Relaxed crystal structures

MoReC (P63mc), relaxed in r2SCAN:
{"group": "P6_3mc", "cell": {"a": 2.86, "c": 10.086}, "sites": [["Mo", "2b", "2/3", "1/3", 0.1077], ["Re", "2b", "2/3", "1/3", 0.3856], ["C", "2b", "1/3", "2/3", 0.2517]]}

MoReN (P63mc), relaxed in r2SCAN:
{"group": "P6_3mc", "cell": {"a": 2.855, "c": 9.9}, "sites": [["Mo", "2b", "2/3", "1/3", 0.1075], ["Re", "2b", "2/3", "1/3", 0.3922], ["N", "2b", "1/3", "2/3", 0.2534]]}

TaMoC (P4/nmm), relaxed in r2SCAN:
{"group": "P4/nmm", "origin": 2, "cell": {"a": 3.168, "c": 7.684}, "sites": [["Mo", "2c", 0.25, 0.25, 0.087], ["C", "2c", 0.25, 0.25, 0.3627], ["Ta", "2c", 0.25, 0.25, 0.6437]]}

TaMoC (P31m), relaxed in r2SCAN:
{"group": "P31m", "cell": {"a": 5.29, "c": 4.853}, "sites": [["Ta", "3c", 0.3354, 0, 0.25], ["Mo", "3c", 0.6633, 0, 0.7564], ["C", "1a", 0, 0, 0.9865], ["C", "2b", "1/3", "2/3", 0.5142]]}

Ta17Mo18CuC18 (P3m1), no spin, relaxed in r2SCAN:
{"group": "P3m1", "cell": {"a": 9.25, "c": 9.519}, "sites": [["Cu", "1a", 0, 0, 0.982], ["Ta", "1b", "1/3", "2/3", -0.0009], ["Ta", "1c", "2/3", "1/3", -0.0007], ["Ta", "6e", 0.3287, -0.0016, 0.0007], ["C", "3d", 0.1105, 0.8895, 0.1288], ["C", "3d", 0.4448, 0.5552, 0.1278], ["C", "3d", 0.7782, 0.2218, 0.1287], ["Mo", "3d", 0.2237, 0.7763, 0.2545], ["Mo", "3d", 0.5555, 0.4445, 0.2497], ["Mo", "3d", 0.8909, 0.1091, 0.2503], ["Ta", "1a", 0, 0, 0.5004], ["Ta", "1b", "1/3", "2/3", 0.5004], ["Ta", "1c", "2/3", "1/3", 0.5007], ["Ta", "6e", 0.3328, 0.0001, 0.499], ["C", "3d", 0.1107, 0.8893, 0.6294], ["C", "3d", 0.445, 0.555, 0.6294], ["C", "3d", 0.7782, 0.2218, 0.6287], ["Mo", "3d", 0.2221, 0.7779, 0.7517], ["Mo", "3d", 0.5557, 0.4443, 0.75], ["Mo", "3d", 0.8861, 0.1139, 0.7499]]}

TaMoC (P3m1), no spin, relaxed in r2SCAN:
{"group": "P3m1", "cell": {"a": 3.095, "c": 4.748}, "sites": [["Ta", "1a", 0, 0, 0], ["C", "1b", "1/3", "2/3", 0.2592], ["Mo", "1c", "2/3", "1/3", 0.5017]]}

WMoC (P31m), relaxed in r2SCAN:
{"group": "P31m", "cell": {"a": 5.218, "c": 4.752}, "sites": [["W", "3c", 0.3336, 0, 0.25], ["Mo", "3c", 0.6679, 0, 0.7549], ["C", "1a", 0, 0, 1.001], ["C", "2b", "1/3", "2/3", 0.5023]]}

TaMoC (P-3m1), relaxed in r2SCAN:
{"group": "P-3m1", "cell": {"a": 3.09, "c": 9.518}, "sites": [["Ta", "2d", "1/3", "2/3", 0.1311], ["Mo", "2d", "1/3", "2/3", 0.6212], ["C", "1a", 0, 0, 0], ["C", "1b", 0, 0, 0.5]]}

TaMoC (P-3m1), relaxed in PBEsol:
{"group": "P-3m1", "cell": {"a": 3.072, "c": 9.474}, "sites": [["Ta", "2d", "1/3", "2/3", 0.1311], ["Mo", "2d", "1/3", "2/3", 0.6208], ["C", "1a", 0, 0, 0], ["C", "1b", 0, 0, 0.5]]}

MoReB (Fmmm), relaxed in r2SCAN:
{"group": "Fmmm", "cell": {"a": 7.728, "b": 7.849, "c": 4.658}, "sites": [["Mo", "8g", 0.1678, 0, 0], ["Re", "8h", 0, 0.3312, 0], ["B", "8f", 0.25, 0.25, 0.25]]}

TaMoB (Fmmm), relaxed in r2SCAN:
{"group": "Fmmm", "cell": {"a": 7.994, "b": 7.965, "c": 4.839}, "sites": [["Mo", "8g", 0.1716, 0, 0], ["Ta", "8h", 0, 0.3291, 0], ["B", "8f", 0.25, 0.25, 0.25]]}
